Relaxed point defects in In3Al5O12 (Ia-3d)

Each is one defect in a periodic cell, named by the atoms that it adds and removes. Nearby atoms may have rearranged, and its site needn't be the most stable one. Unless it was free, the lattice is the bulk crystal's, which may come from another functional.

One O vacancy (Al20In12O47, charge +2), loosely relaxed in r2SCAN:
79
Lattice="5.9167 5.9167 -5.9167 5.9167 5.9167 5.9167 5.9167 -5.9167 -5.9167" pbc="T T T"
O 11.444 0.621 -10.076
Al 10.302 0.053 -8.884
Al 14.76 2.929 -8.855
Al 8.848 -2.976 -8.846
O 13.004 2.285 -8.527
O 9.233 1.277 -8.114
Al 11.849 2.922 -7.365
O 8.15 3.853 -7.353
O 7.749 -0.353 -6.484
O 12.458 4.165 -6.274
O 6.506 -4.13 -6.239
O 11.378 1.721 -6.101
Al 8.939 -1.493 -5.875
Al 5.945 -0.015 -5.945
In 14.758 4.435 -5.895
Al 8.877 4.498 -5.885
In 8.885 1.403 -5.832
O 6.621 1.826 -5.64
O 7.643 5.606 -5.321
O 13.576 6.273 -5.285
O 10.18 -0.346 -5.207
O 9.408 3.225 -4.836
O 8.274 -2.62 -4.712
O 14.089 2.556 -4.668
Al 5.917 2.985 -4.482
In 5.909 -2.964 -4.436
In 11.856 3.134 -4.437
O 6.262 -0.62 -4.176
O 11.482 5.285 -4.146
O 8.508 1.16 -3.563
O 15.091 4.768 -3.579
O 9.214 7.089 -3.566
O 4.702 2.361 -3.359
O 7.089 3.567 -3.312
O 13.044 8.275 -3.275
In 4.482 0.087 -3.086
Al 7.364 -0.027 -2.95
Al 8.85 2.935 -2.982
In 7.385 5.903 -3.039
Al 10.352 5.908 -2.956
In 13.313 5.941 -2.954
In 10.243 -0.037 -2.887
O 10.713 2.269 -2.752
O 4.745 -2.35 -2.579
O 13.027 3.599 -2.578
O 9.227 4.688 -2.407
O 8.484 -1.218 -2.327
O 2.641 1.091 -2.254
O 6.234 0.646 -1.792
O 5.544 5.283 -1.846
O 11.519 6.519 -1.787
In 5.915 2.918 -1.494
Al 11.821 2.925 -1.5
In 11.727 8.81 -1.497
O 8.278 2.622 -1.199
O 3.607 3.306 -1.184
O 9.443 8.528 -1.151
O 10.01 0.341 -0.625
O 7.693 6.207 -0.587
O 4.166 -0.309 -0.535
O 11.187 4.142 -0.382
Al 5.921 5.828 -0.198
Al 5.911 0.03 -0.007
Al 11.768 0.047 -0.007
In 2.997 1.501 0.036
Al 8.845 1.483 0.008
In 8.922 4.435 -0.032
Al 8.84 7.383 0.036
O 11.217 10.077 0.272
O 5.329 1.798 0.355
O 6.516 4.182 0.364
O 10.122 6.318 0.571
O 9.513 2.576 1.196
Al 5.93 2.981 1.5
O 8.604 4.759 2.172
O 4.711 3.541 2.648
Al 8.917 2.989 2.91
Al 7.755 5.442 3.534
O 6.115 5.471 3.994

One Al vacancy (Al19In12O48, charge -3), relaxed in r2SCAN:
79
Lattice="5.9167 5.9167 -5.9167 5.9167 5.9167 5.9167 5.9167 -5.9167 -5.9167" pbc="T T T"
O 11.494 0.593 -10.073
Al 8.872 -2.954 -8.851
Al 10.354 -0.001 -8.876
O 12.986 2.363 -8.547
O 9.216 1.198 -8.283
Al 11.817 2.95 -7.41
O 8.262 3.296 -7.121
O 7.723 -0.33 -6.511
O 12.524 4.148 -6.382
O 6.531 -4.162 -6.254
O 11.193 1.811 -6.232
Al 8.893 -1.466 -5.924
Al 5.937 0.042 -5.936
Al 11.837 0.024 -5.922
In 8.85 1.482 -5.917
Al 8.881 4.42 -5.911
In 14.767 4.434 -5.919
Al 5.92 5.891 -5.912
Al 11.854 5.874 -5.899
O 6.607 1.768 -5.452
O 10.083 -0.335 -5.307
O 7.652 5.505 -5.348
O 13.64 6.246 -5.323
O 8.185 -2.492 -4.727
O 14.179 2.62 -4.714
O 9.445 3.281 -4.712
In 5.942 -2.957 -4.441
Al 5.9 2.965 -4.425
In 11.81 3.044 -4.416
O 11.623 5.142 -4.233
O 6.238 -0.6 -4.132
O 12.168 0.629 -4.131
O 9.086 7.19 -3.733
O 8.555 1.173 -3.56
O 15.132 4.719 -3.552
O 13.056 8.305 -3.37
O 4.71 2.348 -3.293
O 7.069 3.552 -3.289
In 4.437 0 -2.959
Al 7.397 0 -2.959
In 10.356 -0.001 -2.959
In 7.592 5.916 -2.959
In 13.116 5.917 -2.959
Al 8.855 2.977 -2.917
O 4.711 -2.348 -2.625
O 10.635 2.34 -2.583
O 13.056 3.527 -2.548
O 8.555 -1.173 -2.358
O 2.625 1.172 -2.33
O 9.087 4.642 -2.186
O 6.238 0.599 -1.786
O 5.577 5.323 -1.762
O 11.622 6.69 -1.685
In 5.942 2.957 -1.477
Al 11.828 2.964 -1.462
In 11.811 8.788 -1.502
O 8.186 2.492 -1.191
O 9.444 8.551 -1.206
O 3.599 3.272 -1.148
O 4.157 -0.376 -0.618
O 10.083 0.334 -0.611
O 7.652 6.328 -0.57
O 11.264 4.163 -0.323
In 8.898 4.459 -0.087
Al 8.893 1.465 0.007
Al 8.881 7.413 -0.007
In 2.982 1.457 0.085
O 5.348 1.753 0.322
O 6.531 4.161 0.337
O 11.193 10.021 0.313
O 10.073 6.292 0.617
O 9.516 2.644 1.146
Al 5.911 2.952 1.461
O 8.542 4.743 2.329
O 4.719 3.575 2.582
Al 2.939 2.94 2.915
Al 8.872 2.953 2.933
Al 7.396 5.916 2.958
O 6.251 5.287 4.13

One Al vacancy (Al19In12O48, charge -2, atomic moments summing to 0.9 μB), loosely relaxed in r2SCAN:
79
Lattice="5.9167 5.9167 -5.9167 5.9167 5.9167 5.9167 5.9167 -5.9167 -5.9167" pbc="T T T"
O 11.504 0.605 -10.066
Al 8.872 -2.955 -8.859
Al 10.362 -0.001 -8.876
O 13.002 2.372 -8.532
O 9.215 1.19 -8.275
Al 11.818 2.954 -7.402
O 8.259 3.296 -7.113
O 7.702 -0.332 -6.518
O 6.536 -4.156 -6.256
O 12.499 4.153 -6.338
O 11.203 1.799 -6.238
Al 8.885 -1.466 -5.928
Al 5.923 0.014 -5.915
Al 11.84 0.015 -5.926
In 8.864 1.481 -5.925
Al 8.882 4.423 -5.908
In 14.779 4.436 -5.913
Al 5.922 5.9 -5.91
Al 11.84 5.902 -5.918
O 6.582 1.763 -5.497
O 10.078 -0.335 -5.317
O 7.66 5.517 -5.337
O 13.619 6.25 -5.318
O 8.192 -2.503 -4.723
O 14.176 2.62 -4.723
O 9.465 3.282 -4.716
In 5.936 -2.966 -4.434
Al 5.903 2.964 -4.433
In 11.813 3.007 -4.416
O 11.616 5.159 -4.221
O 6.238 -0.606 -4.129
O 12.169 0.624 -4.137
O 9.101 7.193 -3.722
O 8.549 1.17 -3.575
O 15.13 4.726 -3.56
O 4.716 2.352 -3.297
O 7.089 3.544 -3.301
O 13.043 8.292 -3.348
Al 8.863 -2.961 -2.988
In 4.431 0 -2.957
Al 7.396 -0.002 -2.959
In 10.357 -0.002 -2.961
In 7.577 5.919 -2.963
In 13.173 5.916 -2.958
Al 8.865 2.956 -2.934
O 4.714 -2.35 -2.62
O 10.637 2.332 -2.589
O 13.044 3.539 -2.569
O 8.549 -1.172 -2.343
O 2.622 1.177 -2.335
O 9.1 4.637 -2.195
O 6.241 0.607 -1.787
O 5.588 5.31 -1.771
O 11.611 6.67 -1.695
In 5.934 2.966 -1.482
Al 11.828 2.963 -1.465
In 11.809 8.825 -1.503
O 8.197 2.51 -1.194
O 3.587 3.279 -1.159
O 9.464 8.55 -1.203
O 4.154 -0.368 -0.618
O 10.078 0.335 -0.603
O 7.663 6.31 -0.584
O 11.248 4.154 -0.323
In 8.892 4.452 -0.064
Al 8.887 1.467 0.01
Al 8.882 7.409 -0.011
In 2.974 1.464 0.071
O 5.334 1.761 0.321
O 6.536 4.155 0.339
O 11.2 10.033 0.319
O 10.069 6.283 0.618
O 9.504 2.637 1.158
Al 5.911 2.952 1.464
O 8.538 4.739 2.332
O 4.72 3.584 2.586
Al 8.871 2.954 2.942
Al 7.396 5.917 2.958
O 6.25 5.292 4.134

One In vacancy (Al20In11O48, charge -3), loosely relaxed in r2SCAN:
79
Lattice="5.9167 5.9167 -5.9167 5.9167 5.9167 5.9167 5.9167 -5.9167 -5.9167" pbc="T T T"
Al 11.844 0.013 -11.805
O 11.326 0.713 -10.176
Al 10.441 -0.001 -8.88
O 13.036 2.503 -8.543
O 9.231 1.187 -8.291
Al 11.842 2.968 -7.407
O 8.27 3.273 -7.107
O 7.708 -0.331 -6.551
O 6.546 -4.147 -6.315
O 11.205 1.777 -6.275
O 12.44 4.141 -6.235
Al 8.894 -1.479 -5.937
Al 5.92 -0.011 -5.918
In 8.898 1.477 -5.926
Al 8.869 4.443 -5.932
In 14.815 4.438 -5.916
O 6.524 1.772 -5.606
O 7.674 5.578 -5.467
O 10.055 -0.342 -5.271
O 13.625 6.245 -5.291
O 8.247 -2.565 -4.734
O 14.188 2.642 -4.736
O 9.506 3.311 -4.741
In 5.949 -3.053 -4.415
Al 5.924 2.946 -4.435
In 11.813 2.962 -4.438
O 11.479 5.328 -4.15
O 6.272 -0.576 -4.146
O 12.147 0.638 -4.136
O 9.384 7.213 -3.678
O 8.563 1.173 -3.599
O 15.147 4.728 -3.551
O 4.71 2.335 -3.315
O 7.119 3.411 -3.3
O 13.003 8.244 -3.293
In 4.439 -0.001 -2.963
Al 7.421 -0.001 -2.963
In 10.356 -0.001 -2.963
Al 2.957 2.954 -2.953
Al 10.268 5.916 -2.962
In 13.313 5.915 -2.962
Al 8.866 8.841 -2.977
Al 8.865 2.99 -2.947
O 4.71 -2.338 -2.61
O 10.655 2.308 -2.621
O 13.003 3.587 -2.632
O 2.606 1.182 -2.386
O 8.563 -1.175 -2.325
O 9.383 4.619 -2.248
O 6.272 0.572 -1.779
O 11.479 6.504 -1.774
O 5.409 5.202 -1.666
Al 11.817 2.974 -1.484
In 5.949 3.051 -1.512
In 11.812 8.869 -1.486
O 8.247 2.563 -1.191
O 3.511 3.231 -1.168
O 9.506 8.52 -1.184
O 10.055 0.34 -0.654
O 4.167 -0.354 -0.625
O 7.675 6.253 -0.458
O 11.283 4.121 -0.277
In 8.844 4.463 -0.097
Al 5.92 0.008 -0.007
Al 8.894 1.476 0.013
Al 5.928 5.901 -0.037
Al 8.87 7.388 0.007
In 2.927 1.451 0.088
O 5.368 1.794 0.268
O 11.205 10.054 0.349
O 6.546 4.144 0.39
O 10.084 6.267 0.616
O 9.428 2.683 1.16
Al 5.9 2.941 1.477
O 8.522 4.733 2.378
O 4.739 3.607 2.613
Al 8.874 2.961 2.945
Al 7.373 5.916 2.954
O 6.231 5.277 4.127

One In vacancy (Al20In11O48, charge -2, atomic moments summing to 0.9 μB), loosely relaxed in r2SCAN:
79
Lattice="5.9167 5.9167 -5.9167 5.9167 5.9167 5.9167 5.9167 -5.9167 -5.9167" pbc="T T T"
O 11.347 0.71 -10.161
Al 10.422 -0.002 -8.879
O 13.042 2.492 -8.545
O 9.232 1.186 -8.286
Al 11.838 2.964 -7.405
O 8.271 3.279 -7.105
O 7.702 -0.33 -6.551
O 6.542 -4.143 -6.303
O 11.207 1.77 -6.277
O 12.442 4.139 -6.24
Al 8.885 -1.478 -5.938
In 8.893 1.479 -5.93
Al 8.873 4.442 -5.926
In 14.81 4.435 -5.912
Al 5.93 5.925 -5.899
O 6.525 1.775 -5.602
O 7.672 5.58 -5.451
O 10.061 -0.346 -5.289
O 13.619 6.244 -5.291
O 8.251 -2.578 -4.739
O 14.188 2.636 -4.737
O 9.504 3.31 -4.735
In 5.951 -3.015 -4.42
Al 5.921 2.95 -4.437
In 11.819 2.963 -4.442
O 11.477 5.322 -4.151
O 6.27 -0.585 -4.149
O 12.147 0.634 -4.134
O 9.363 7.198 -3.673
O 8.559 1.173 -3.596
O 15.149 4.728 -3.556
O 4.718 2.334 -3.31
O 7.124 3.423 -3.298
O 13.009 8.245 -3.291
In 4.438 -0.001 -2.963
Al 7.413 -0.001 -2.963
In 10.35 -0.001 -2.963
Al 2.961 2.954 -2.958
Al 10.288 5.915 -2.963
In 13.311 5.915 -2.963
Al 8.869 8.852 -2.975
Al 8.868 2.979 -2.95
O 4.718 -2.337 -2.615
O 10.649 2.322 -2.616
O 13.009 3.585 -2.634
O 2.606 1.184 -2.375
O 8.559 -1.174 -2.328
O 9.362 4.633 -2.252
O 6.27 0.582 -1.776
O 11.477 6.51 -1.775
O 5.43 5.204 -1.68
In 5.952 3.014 -1.506
Al 11.825 2.974 -1.486
In 11.818 8.869 -1.483
O 8.251 2.576 -1.186
O 3.527 3.248 -1.176
O 9.504 8.521 -1.19
O 4.162 -0.351 -0.627
O 10.061 0.344 -0.635
O 7.672 6.251 -0.475
O 11.267 4.129 -0.296
In 8.842 4.462 -0.063
Al 5.917 0.002 -0.006
Al 8.885 1.476 0.013
Al 5.93 5.905 -0.026
Al 11.834 5.913 -0.002
Al 8.873 7.389 0.002
In 2.924 1.452 0.054
O 5.35 1.786 0.287
O 6.542 4.14 0.378
O 11.206 10.06 0.352
O 10.079 6.265 0.618
O 9.444 2.666 1.168
Al 5.909 2.94 1.478
O 8.523 4.73 2.368
O 4.733 3.592 2.608
Al 8.878 2.96 2.95
Al 7.379 5.916 2.954
O 6.23 5.28 4.125

One interstitial O atom (Al20In12O49, charge -2), relaxed in r2SCAN:
81
Lattice="5.9167 5.9167 -5.9167 5.9167 5.9167 5.9167 5.9167 -5.9167 -5.9167" pbc="T T T"
O 11.845 0.872 -9.809
O 9.158 -1.228 -8.962
Al 10.392 0.052 -9.03
O 13.157 2.462 -8.372
O 9.296 1.258 -8.255
Al 11.863 2.982 -7.372
O 8.287 3.318 -7.136
O 7.718 -0.346 -6.52
O 6.488 -4.168 -6.265
O 11.252 1.777 -6.249
O 12.436 4.169 -6.226
Al 8.897 -1.509 -5.953
In 8.911 1.486 -5.967
In 14.818 4.498 -5.982
Al 5.959 0.003 -5.928
Al 8.856 4.454 -5.933
O 6.575 1.761 -5.581
O 13.543 6.307 -5.374
O 10.096 -0.366 -5.345
O 7.683 5.584 -5.305
O 15.885 6.012 -4.867
O 9.462 3.309 -4.766
O 8.244 -2.597 -4.71
O 14.264 2.71 -4.746
In 6.003 -2.926 -4.398
Al 5.962 2.944 -4.437
In 11.863 2.999 -4.435
O 6.283 -0.608 -4.152
O 12.214 0.608 -4.171
O 11.517 5.3 -4.131
O 8.543 1.184 -3.634
O 9.272 7.128 -3.558
O 4.756 2.359 -3.299
O 7.138 3.541 -3.283
O 13.064 8.268 -3.314
In 10.389 -0.026 -3.096
Al 3.018 -2.942 -2.979
In 4.46 0.011 -2.97
Al 7.425 0.012 -2.965
Al 8.889 2.942 -2.963
In 13.381 5.936 -2.982
Al 2.961 2.937 -2.888
In 7.478 5.932 -2.863
Al 10.401 5.928 -2.948
O 10.652 2.463 -2.721
O 4.778 -2.294 -2.597
O 13.01 3.451 -2.605
O 8.537 -1.188 -2.354
O 2.647 1.155 -2.392
O 9.238 4.754 -2.337
O 6.255 0.617 -1.799
O 5.599 5.282 -1.799
O 11.55 6.543 -1.781
Al 11.793 2.927 -1.487
In 5.954 2.954 -1.472
In 11.906 8.92 -1.491
O 8.329 2.594 -1.156
O 9.605 8.555 -1.184
O 10.12 0.49 -1.125
O 3.592 3.136 -1.076
O 4.15 -0.331 -0.602
O 7.74 6.281 -0.586
O 11.258 4.162 -0.359
Al 5.918 0.023 -0.002
Al 11.695 0.03 0.017
Al 9.05 1.368 0.049
In 8.917 4.41 -0.003
Al 5.946 5.914 -0.045
Al 8.933 7.443 0.003
In 2.921 1.438 0.06
O 6.565 4.153 0.336
O 11.323 10.032 0.315
O 5.333 1.765 0.358
O 10.103 6.279 0.604
O 9.56 2.685 1.169
Al 5.961 2.95 1.463
O 8.57 4.731 2.318
O 4.754 3.587 2.57
Al 7.417 5.892 2.946
Al 3 2.985 2.981
O 6.337 5.235 4.132

One interstitial O atom (Al20In12O49, charge -1, atomic moments summing to 0.9 μB), loosely relaxed in r2SCAN:
81
Lattice="5.9167 5.9167 -5.9167 5.9167 5.9167 5.9167 5.9167 -5.9167 -5.9167" pbc="T T T"
O 11.747 0.757 -9.999
Al 10.408 0.074 -8.959
O 9.144 -1.197 -8.871
O 13.108 2.418 -8.458
O 9.313 1.281 -8.225
Al 11.86 2.978 -7.392
O 8.278 3.329 -7.132
O 7.716 -0.34 -6.525
O 6.617 -4.138 -6.295
O 12.458 4.168 -6.257
O 11.269 1.788 -6.249
In 14.755 4.46 -6.053
In 8.914 1.479 -5.958
Al 8.907 -1.49 -5.946
Al 5.966 0.004 -5.929
Al 8.899 4.436 -5.933
O 6.572 1.775 -5.575
O 13.455 6.359 -5.42
O 10.102 -0.347 -5.331
O 7.745 5.58 -5.314
O 9.498 3.294 -4.752
O 8.281 -2.584 -4.703
O 14.279 2.718 -4.744
O 15.552 5.829 -4.66
In 6.001 -2.94 -4.434
Al 5.963 2.981 -4.447
In 11.848 2.989 -4.439
O 6.306 -0.624 -4.166
O 12.219 0.618 -4.173
O 11.501 5.294 -4.14
O 8.559 1.182 -3.604
O 9.256 7.115 -3.553
O 4.755 2.401 -3.315
O 7.148 3.558 -3.286
O 13.066 8.26 -3.322
Al 3.021 -2.936 -2.971
In 4.471 0.004 -3
Al 7.419 0.017 -2.97
In 10.403 0.028 -2.995
In 13.35 5.981 -2.989
Al 2.962 2.92 -2.909
Al 8.896 2.94 -2.947
In 7.456 5.938 -2.915
Al 10.391 5.918 -2.946
O 10.653 2.369 -2.672
O 13.001 3.465 -2.65
O 4.782 -2.289 -2.615
O 2.675 1.152 -2.408
O 8.563 -1.163 -2.336
O 9.244 4.735 -2.336
O 6.233 0.632 -1.827
O 5.634 5.339 -1.805
O 11.535 6.551 -1.778
In 5.95 2.949 -1.485
Al 11.825 2.926 -1.493
In 11.898 8.914 -1.485
O 8.326 2.58 -1.154
O 9.565 8.549 -1.193
O 3.591 3.182 -1.111
O 10.196 0.466 -0.842
O 4.163 -0.345 -0.628
O 7.75 6.276 -0.588
O 11.257 4.147 -0.364
Al 0.057 0.026 -0.022
Al 5.883 0.023 -0.025
In 2.978 1.467 0.042
In 8.922 4.404 -0.013
Al 5.955 5.922 -0.031
Al 8.937 7.43 0.014
Al 8.97 1.385 0.093
O 6.552 4.141 0.319
O 11.335 10.087 0.31
O 5.27 1.777 0.357
O 10.115 6.274 0.616
O 9.568 2.648 1.186
Al 5.945 2.951 1.463
O 8.568 4.719 2.295
O 4.769 3.594 2.605
Al 7.439 5.901 2.918
Al 3.004 2.977 2.961
O 6.34 5.283 4.113

One interstitial Al atom (Al21In12O48, charge +3), loosely relaxed in r2SCAN:
81
Lattice="5.9167 5.9167 -5.9167 5.9167 5.9167 5.9167 5.9167 -5.9167 -5.9167" pbc="T T T"
O 11.482 0.645 -10.155
Al 10.34 -0.098 -9.07
O 9.51 1.303 -8.364
O 12.873 2.35 -8.44
Al 11.219 1.82 -7.812
O 11.491 -0.161 -7.741
O 8.294 3.235 -7.115
O 7.737 -0.29 -6.62
O 6.493 -4.19 -6.356
O 11.111 1.755 -6.094
O 12.542 4.148 -6.102
Al 8.868 -1.491 -5.939
Al 8.877 4.418 -5.937
In 8.837 1.497 -5.806
In 14.815 4.394 -5.809
Al 11.819 5.897 -5.812
O 6.554 1.748 -5.513
O 7.665 5.545 -5.32
O 10.038 -0.389 -5.238
O 13.615 6.283 -5.222
O 8.211 -2.688 -4.783
O 14.217 2.549 -4.682
O 9.419 3.34 -4.681
In 5.907 -2.975 -4.618
In 11.831 2.946 -4.464
Al 5.909 2.944 -4.414
O 6.245 -0.676 -4.221
O 12.192 0.572 -4.098
O 11.459 5.304 -4.094
O 8.574 1.202 -3.581
O 15.088 4.679 -3.583
O 9.159 7.072 -3.55
O 13.04 8.246 -3.308
O 4.775 2.266 -3.237
O 7.033 3.62 -3.226
Al 7.393 0.077 -3.144
In 10.389 -0.002 -2.965
In 4.382 0.078 -3.047
In 7.435 5.808 -3.049
In 13.265 5.89 -2.961
Al 8.877 8.813 -2.993
Al 2.934 2.917 -2.933
Al 8.889 2.97 -2.935
Al 10.332 5.919 -2.916
O 10.632 2.315 -2.65
O 13.027 3.579 -2.643
O 4.865 -2.383 -2.519
O 8.209 -1.331 -2.44
O 2.601 1.177 -2.292
O 9.216 4.711 -2.293
Al 6.515 -1.861 -1.901
O 6.247 0.195 -1.815
O 11.471 6.604 -1.765
Al 11.827 2.946 -1.554
In 11.827 8.861 -1.468
In 5.918 2.906 -1.431
O 8.189 2.547 -1.214
O 3.638 3.333 -1.212
O 9.439 8.571 -1.196
O 9.998 0.259 -0.706
O 4.147 -0.349 -0.59
O 7.673 6.231 -0.584
O 11.243 4.163 -0.436
Al 11.819 5.924 -0.052
In 2.946 1.439 -0.04
Al 8.871 1.459 -0.018
In 8.87 4.447 -0.041
Al 8.855 7.388 -0.018
Al 5.916 5.906 0.098
O 5.334 1.745 0.313
O 6.471 4.134 0.288
O 11.187 10.051 0.395
O 10.069 6.262 0.595
O 9.523 2.662 1.132
Al 5.905 2.95 1.482
O 8.577 4.733 2.365
O 4.685 3.575 2.608
Al 8.851 2.993 2.922
Al 7.403 5.885 3
O 6.265 5.204 4.15
Al 5.915 5.882 5.859

One interstitial In atom (Al20In13O48, charge +3), loosely relaxed in r2SCAN:
81
Lattice="5.9167 5.9167 -5.9167 5.9167 5.9167 5.9167 5.9167 -5.9167 -5.9167" pbc="T T T"
O 11.406 0.015 -9.955
In 10.778 1.594 -8.857
O 12.909 2.471 -8.696
Al 10.197 -0.904 -8.571
O 9.201 0.584 -8.034
O 9.545 -2.206 -7.421
Al 11.99 3.232 -7.345
O 8.344 3.256 -7.138
O 11.334 1.798 -6.541
O 7.576 -0.44 -6.344
O 6.442 -4.127 -6.075
O 12.582 4.272 -6.145
Al 8.955 -1.408 -5.99
In 14.809 4.451 -5.973
In 8.808 1.427 -5.872
Al 8.953 4.389 -5.936
O 6.603 1.783 -5.596
O 10.124 -0.284 -5.344
O 7.707 5.493 -5.324
O 13.506 6.456 -5.22
O 8.467 -2.639 -4.84
O 9.595 3.227 -4.77
O 14.024 2.41 -4.684
In 6.314 -2.498 -4.608
Al 5.942 2.935 -4.465
In 11.822 2.945 -4.417
O 12.13 0.682 -4.19
O 11.436 5.337 -4.163
O 6.216 -0.463 -4.084
O 14.934 4.578 -3.857
O 8.578 1.186 -3.564
O 9.142 7.087 -3.535
O 4.712 2.403 -3.32
O 7.178 3.464 -3.322
O 13.026 8.354 -3.266
In 13.265 5.899 -3.055
In 10.359 -0.012 -2.978
Al 8.959 2.911 -2.953
Al 14.64 2.91 -3.037
In 7.452 5.686 -3.015
Al 10.344 5.939 -2.951
Al 7.417 0.081 -2.917
In 4.44 0.19 -2.937
O 10.656 2.263 -2.576
O 12.942 3.579 -2.573
O 4.722 -2.232 -2.528
O 8.473 -1.206 -2.406
O 9.285 4.674 -2.381
O 2.586 1.288 -2.171
O 11.503 6.589 -1.802
O 6.296 0.708 -1.722
O 5.75 5.158 -1.714
In 11.824 8.856 -1.492
In 6.107 2.917 -1.429
Al 11.78 2.923 -1.43
O 9.371 8.559 -1.196
O 8.368 2.655 -1.106
O 7.732 6.238 -0.707
O 4.186 -0.342 -0.633
O 10.027 0.325 -0.549
O 11.131 4.184 -0.349
In 8.906 4.511 -0.058
Al 5.909 0.097 0.049
Al 5.991 5.929 -0.02
Al 11.803 6.011 -0.032
Al 8.839 7.393 -0.02
Al 11.805 11.756 0.007
In 2.94 1.386 0.068
Al 8.9 1.501 0.111
O 11.238 9.964 0.234
O 5.171 1.876 0.321
O 6.634 4.16 0.422
O 10.09 6.338 0.588
O 9.505 2.532 1.435
Al 5.901 2.996 1.488
O 8.554 4.97 2.308
O 4.73 3.589 2.653
Al 3 2.955 2.945
Al 8.681 3.322 2.92
Al 7.356 6.09 2.957
O 6.26 5.394 4.127

One interstitial In atom (Al20In13O48, charge +1), loosely relaxed in r2SCAN:
81
Lattice="5.9167 5.9167 -5.9167 5.9167 5.9167 5.9167 5.9167 -5.9167 -5.9167" pbc="T T T"
O 11.446 -0.123 -9.924
In 10.709 1.772 -9.677
Al 10.256 -0.683 -8.583
O 13.101 2.398 -8.421
O 9.333 0.879 -8.246
O 9.598 -2.109 -7.454
Al 11.846 3.01 -7.357
O 8.164 3.273 -7.053
O 7.677 -0.349 -6.476
O 6.602 -4.219 -6.349
O 11.276 1.759 -6.266
O 12.472 4.203 -6.248
Al 8.994 -1.386 -6.001
In 14.755 4.444 -5.95
In 8.894 1.479 -5.911
Al 8.89 4.41 -5.923
O 6.554 1.753 -5.573
O 10.137 -0.305 -5.283
O 7.686 5.526 -5.314
O 13.468 6.353 -5.305
O 8.518 -2.614 -4.852
O 9.544 3.284 -4.757
In 6.445 -2.539 -4.655
O 14.097 2.516 -4.735
Al 5.927 2.964 -4.482
In 11.823 2.954 -4.449
O 11.445 5.324 -4.165
O 6.295 -0.506 -4.132
O 12.198 0.685 -4.114
O 14.953 4.67 -3.817
O 8.565 1.184 -3.609
O 9.186 7.089 -3.567
O 7.142 3.52 -3.357
O 4.719 2.395 -3.338
O 12.958 8.261 -3.212
Al 14.715 2.967 -3.056
In 10.378 -0.003 -3.009
In 4.445 0.097 -2.961
Al 8.893 2.942 -3.002
Al 10.338 5.907 -2.957
In 13.281 5.92 -3.03
Al 7.428 0.067 -2.924
In 7.413 5.844 -2.92
Al 8.928 8.849 -2.896
O 10.613 2.294 -2.608
O 12.971 3.571 -2.631
O 4.522 -2.358 -2.37
O 9.222 4.703 -2.362
O 8.558 -1.153 -2.338
O 2.667 1.322 -2.22
O 6.247 0.655 -1.769
O 11.478 6.543 -1.79
O 5.761 5.207 -1.635
Al 11.801 2.912 -1.497
In 6.031 2.957 -1.479
In 11.762 8.81 -1.472
O 8.245 2.621 -1.25
O 9.5 8.514 -1.169
O 4.132 -0.334 -0.614
O 7.756 6.228 -0.604
O 10.04 0.417 -0.413
O 11.209 4.203 -0.449
Al 5.864 0.023 -0.001
In 2.928 1.388 0.038
Al 8.733 1.51 -0.021
In 8.904 4.464 -0.05
Al 11.829 5.982 -0.041
Al 8.893 7.385 0.011
Al 11.826 11.724 -0.009
Al 6.013 5.925 0.062
O 11.196 9.966 0.21
O 5.187 1.865 0.28
O 6.625 4.148 0.46
O 10.094 6.264 0.638
O 9.053 2.711 1.245
Al 5.893 2.961 1.493
O 8.521 4.935 2.448
O 4.717 3.571 2.636
Al 8.626 3.256 3.032
Al 7.376 6.097 3.06
O 6.211 5.346 4.13

One interstitial In atom (Al20In13O48, charge +2, atomic moments summing to 0.9 μB), loosely relaxed in r2SCAN:
81
Lattice="5.9167 5.9167 -5.9167 5.9167 5.9167 5.9167 5.9167 -5.9167 -5.9167" pbc="T T T"
O 11.458 -0.098 -9.921
In 10.694 1.732 -9.538
Al 10.254 -0.729 -8.552
O 13.01 2.449 -8.57
O 9.319 0.814 -8.178
O 9.599 -2.131 -7.44
Al 11.862 3.037 -7.352
O 8.201 3.276 -7.06
O 7.66 -0.382 -6.429
O 11.301 1.766 -6.294
O 6.533 -4.171 -6.187
O 12.503 4.209 -6.246
Al 9.006 -1.389 -5.992
In 8.897 1.462 -5.905
Al 8.906 4.402 -5.913
In 14.763 4.448 -5.946
O 6.574 1.751 -5.574
O 10.155 -0.307 -5.288
O 7.7 5.523 -5.305
O 13.476 6.369 -5.274
O 8.555 -2.625 -4.841
O 9.563 3.269 -4.752
O 14.084 2.496 -4.703
In 6.479 -2.504 -4.643
Al 5.936 2.939 -4.467
In 11.828 2.942 -4.435
O 11.449 5.316 -4.165
O 6.269 -0.492 -4.094
O 12.195 0.677 -4.123
O 14.966 4.65 -3.806
O 8.572 1.184 -3.602
O 9.176 7.084 -3.534
O 7.157 3.512 -3.352
O 4.716 2.383 -3.322
O 12.983 8.273 -3.22
In 10.382 -0.008 -3
Al 8.917 2.925 -2.989
Al 14.694 2.959 -3.031
Al 10.351 5.907 -2.952
In 13.285 5.907 -3.022
Al 7.438 0.074 -2.909
In 4.443 0.15 -2.948
In 7.445 5.773 -2.932
Al 8.936 8.862 -2.912
O 10.632 2.274 -2.581
O 12.958 3.575 -2.594
O 4.557 -2.385 -2.44
O 8.558 -1.162 -2.361
O 9.263 4.679 -2.353
O 2.626 1.333 -2.166
O 11.492 6.541 -1.784
O 6.266 0.673 -1.749
O 5.784 5.175 -1.645
In 6.05 2.941 -1.461
Al 11.793 2.912 -1.457
In 11.778 8.807 -1.465
O 8.266 2.629 -1.225
O 9.442 8.532 -1.17
O 4.155 -0.36 -0.635
O 7.754 6.246 -0.639
O 10.038 0.39 -0.414
O 11.191 4.186 -0.381
In 8.904 4.482 -0.051
Al 5.881 0.025 0.011
Al 8.755 1.503 -0.006
Al 11.829 5.986 -0.027
Al 8.881 7.391 0.019
Al 11.821 11.72 0.007
In 2.951 1.378 0.063
Al 6.021 5.926 0.05
O 11.211 9.955 0.232
O 5.184 1.859 0.298
O 6.654 4.144 0.468
O 10.097 6.284 0.63
O 9.136 2.699 1.26
Al 5.904 2.961 1.496
O 8.543 4.961 2.433
O 4.742 3.565 2.659
Al 8.617 3.29 3.019
Al 7.377 6.104 3.05
O 6.227 5.385 4.149
